Relaxed structures: Hf3MnN

One point defect at a time was put into Hf3MnN: N vacancy; Mn vacancy; Hf vacancy (site 1 of 2). The perfect cell has 30 atoms. Its lattice was held, and the atoms relaxed.

A neutral N vacancy in Hf3MnN (Cmcm), 30-atom cell, relaxed in r2SCAN:
{"group": "C2/m", "cell": {"a": 11.203, "b": 9.781, "c": 8.497, "beta": 90.0}, "sites": [["Hf", "4i", 0.0616, 0, 0.2518], ["Hf", "4i", 0.1364, 0.5, 0.5606], ["Hf", "4i", 0.1367, 0.5, 0.9433], ["Hf", "8j", 0.0607, 0.3333, 0.2501], ["Hf", "8j", 0.136, 0.1673, 0.5595], ["Hf", "8j", 0.1388, 0.1734, 0.9394], ["Mn", "4i", 0.2419, 0.5, 0.2465], ["Mn", "8j", 0.2396, 0.1654, 0.2474], ["N", "2c", 0, 0, 0.5], ["N", "4g", 0, 0.3346, 0], ["N", "4h", 0, 0.3343, 0.5]]}

A neutral N vacancy in Hf3MnN (Cmcm), 30-atom cell, relaxed in PBEsol:
{"group": "C2/m", "cell": {"a": 11.119, "b": 9.702, "c": 8.444, "beta": 90.0}, "sites": [["Hf", "4i", 0.0613, 0, 0.2506], ["Hf", "4i", 0.1362, 0.5, 0.5596], ["Hf", "4i", 0.1362, 0.5, 0.9437], ["Hf", "8j", 0.061, 0.3334, 0.25], ["Hf", "8j", 0.1355, 0.1673, 0.5583], ["Hf", "8j", 0.1387, 0.1732, 0.9397], ["Mn", "4i", 0.2435, 0.5, 0.2474], ["Mn", "8j", 0.2408, 0.1653, 0.2471], ["N", "2c", 0, 0, 0.5], ["N", "4g", 0, 0.3344, 0], ["N", "4h", 0, 0.3344, 0.5]]}

A neutral N vacancy in Hf3MnN (Cmcm), 30-atom cell, relaxed in r2SCAN+rVV10:
{"group": "C2/m", "cell": {"a": 11.17, "b": 9.748, "c": 8.475, "beta": 90.0}, "sites": [["Hf", "4i", 0.0613, 0, 0.2513], ["Hf", "4i", 0.1365, 0.5, 0.5606], ["Hf", "4i", 0.1367, 0.5, 0.9433], ["Hf", "8j", 0.0606, 0.3333, 0.2501], ["Hf", "8j", 0.1361, 0.1673, 0.5594], ["Hf", "8j", 0.1387, 0.1732, 0.9394], ["Mn", "4i", 0.2421, 0.5, 0.2466], ["Mn", "8j", 0.2397, 0.1654, 0.2474], ["N", "2c", 0, 0, 0.5], ["N", "4g", 0, 0.3346, 0], ["N", "4h", 0, 0.3343, 0.5]]}

A neutral Mn vacancy in Hf3MnN (Cmcm), 30-atom cell, relaxed in r2SCAN:
{"group": "Amm2", "cell": {"a": 8.497, "b": 9.781, "c": 11.203}, "sites": [["Hf", "2a", 0, 0, 0.3967], ["Hf", "2b", 0.5, 0, 0.2738], ["Hf", "4c", 0.1884, 0, 0.6984], ["Hf", "4c", 0.3207, 0, 0.9633], ["Hf", "4d", 0, 0.1647, 0.9], ["Hf", "4e", 0.5, 0.1661, 0.7702], ["Hf", "8f", 0.1898, 0.1709, 0.1994], ["Hf", "8f", 0.3091, 0.1672, 0.4704], ["Mn", "2b", 0.5, 0, 0.5899], ["Mn", "4d", 0, 0.1676, 0.5745], ["Mn", "4e", 0.5, 0.1636, 0.0917], ["N", "4c", 0.2473, 0, 0.3307], ["N", "8f", 0.2489, 0.1685, 0.832]]}

A neutral Mn vacancy in Hf3MnN (Cmcm), 30-atom cell, relaxed in PBEsol:
{"group": "Amm2", "cell": {"a": 8.444, "b": 9.702, "c": 11.119}, "sites": [["Hf", "2a", 0, 0, 0.3967], ["Hf", "2b", 0.5, 0, 0.2737], ["Hf", "4c", 0.1901, 0, 0.699], ["Hf", "4c", 0.3192, 0, 0.9637], ["Hf", "4d", 0, 0.1648, 0.9003], ["Hf", "4e", 0.5, 0.1666, 0.7701], ["Hf", "8f", 0.1895, 0.1695, 0.1987], ["Hf", "8f", 0.3081, 0.1672, 0.4696], ["Mn", "2b", 0.5, 0, 0.589], ["Mn", "4d", 0, 0.1668, 0.5762], ["Mn", "4e", 0.5, 0.1638, 0.091], ["N", "4c", 0.2475, 0, 0.3317], ["N", "8f", 0.2492, 0.1683, 0.8323]]}

A neutral Mn vacancy in Hf3MnN (Cmcm), 30-atom cell, relaxed in r2SCAN+rVV10:
{"group": "Amm2", "cell": {"a": 8.475, "b": 9.748, "c": 11.17}, "sites": [["Hf", "2a", 0, 0, 0.3967], ["Hf", "2b", 0.5, 0, 0.2739], ["Hf", "4c", 0.1886, 0, 0.6984], ["Hf", "4c", 0.3206, 0, 0.9635], ["Hf", "4d", 0, 0.1642, 0.9005], ["Hf", "4e", 0.5, 0.1663, 0.7702], ["Hf", "8f", 0.1894, 0.1704, 0.199], ["Hf", "8f", 0.3091, 0.1672, 0.4703], ["Mn", "2b", 0.5, 0, 0.59], ["Mn", "4d", 0, 0.1673, 0.5745], ["Mn", "4e", 0.5, 0.1637, 0.0918], ["N", "4c", 0.2473, 0, 0.3309], ["N", "8f", 0.2489, 0.1685, 0.8321]]}

A neutral Hf vacancy (site 1 of 2) in Hf3MnN (Cmcm), 30-atom cell, spin-polarized, relaxed in r2SCAN:
{"group": "Amm2", "cell": {"a": 8.497, "b": 9.781, "c": 11.203}, "sites": [["Hf", "2b", 0.5, 0, 0.2675], ["Hf", "4c", 0.2032, 0, 0.7069], ["Hf", "4c", 0.3041, 0, 0.9733], ["Hf", "4d", 0, 0.1577, 0.8922], ["Hf", "4e", 0.5, 0.1666, 0.7902], ["Hf", "8f", 0.1855, 0.1643, 0.2022], ["Hf", "8f", 0.2947, 0.1574, 0.4612], ["Mn", "2a", 0, 0, 0.0728], ["Mn", "2b", 0.5, 0, 0.5884], ["Mn", "4d", 0, 0.1441, 0.5647], ["Mn", "4e", 0.5, 0.1895, 0.0871], ["N", "4c", 0.2539, 0, 0.3249], ["N", "8f", 0.2472, 0.1697, 0.8362]]}

A neutral Hf vacancy (site 1 of 2) in Hf3MnN (Cmcm), 30-atom cell, spin-polarized, relaxed in PBEsol:
{"group": "Amm2", "cell": {"a": 8.444, "b": 9.702, "c": 11.119}, "sites": [["Hf", "2b", 0.5, 0, 0.2627], ["Hf", "4c", 0.2012, 0, 0.7073], ["Hf", "4c", 0.3112, 0, 0.9737], ["Hf", "4d", 0, 0.1643, 0.9007], ["Hf", "4e", 0.5, 0.1694, 0.7761], ["Hf", "8f", 0.1868, 0.1641, 0.1987], ["Hf", "8f", 0.3041, 0.1589, 0.4669], ["Mn", "2a", 0, 0, 0.0713], ["Mn", "2b", 0.5, 0, 0.5959], ["Mn", "4d", 0, 0.1234, 0.5633], ["Mn", "4e", 0.5, 0.1728, 0.09], ["N", "4c", 0.2564, 0, 0.3241], ["N", "8f", 0.2474, 0.1712, 0.8358]]}

A neutral Hf vacancy (site 1 of 2) in Hf3MnN (Cmcm), 30-atom cell, spin-polarized, relaxed in r2SCAN+rVV10:
{"group": "Amm2", "cell": {"a": 8.475, "b": 9.748, "c": 11.17}, "sites": [["Hf", "2b", 0.5, 0, 0.2664], ["Hf", "4c", 0.203, 0, 0.7069], ["Hf", "4c", 0.3051, 0, 0.9738], ["Hf", "4d", 0, 0.158, 0.8929], ["Hf", "4e", 0.5, 0.1665, 0.7901], ["Hf", "8f", 0.1853, 0.1646, 0.2019], ["Hf", "8f", 0.2948, 0.1573, 0.4613], ["Mn", "2a", 0, 0, 0.0729], ["Mn", "2b", 0.5, 0, 0.5885], ["Mn", "4d", 0, 0.1434, 0.5642], ["Mn", "4e", 0.5, 0.1907, 0.0873], ["N", "4c", 0.2537, 0, 0.3247], ["N", "8f", 0.2471, 0.1696, 0.8364]]}
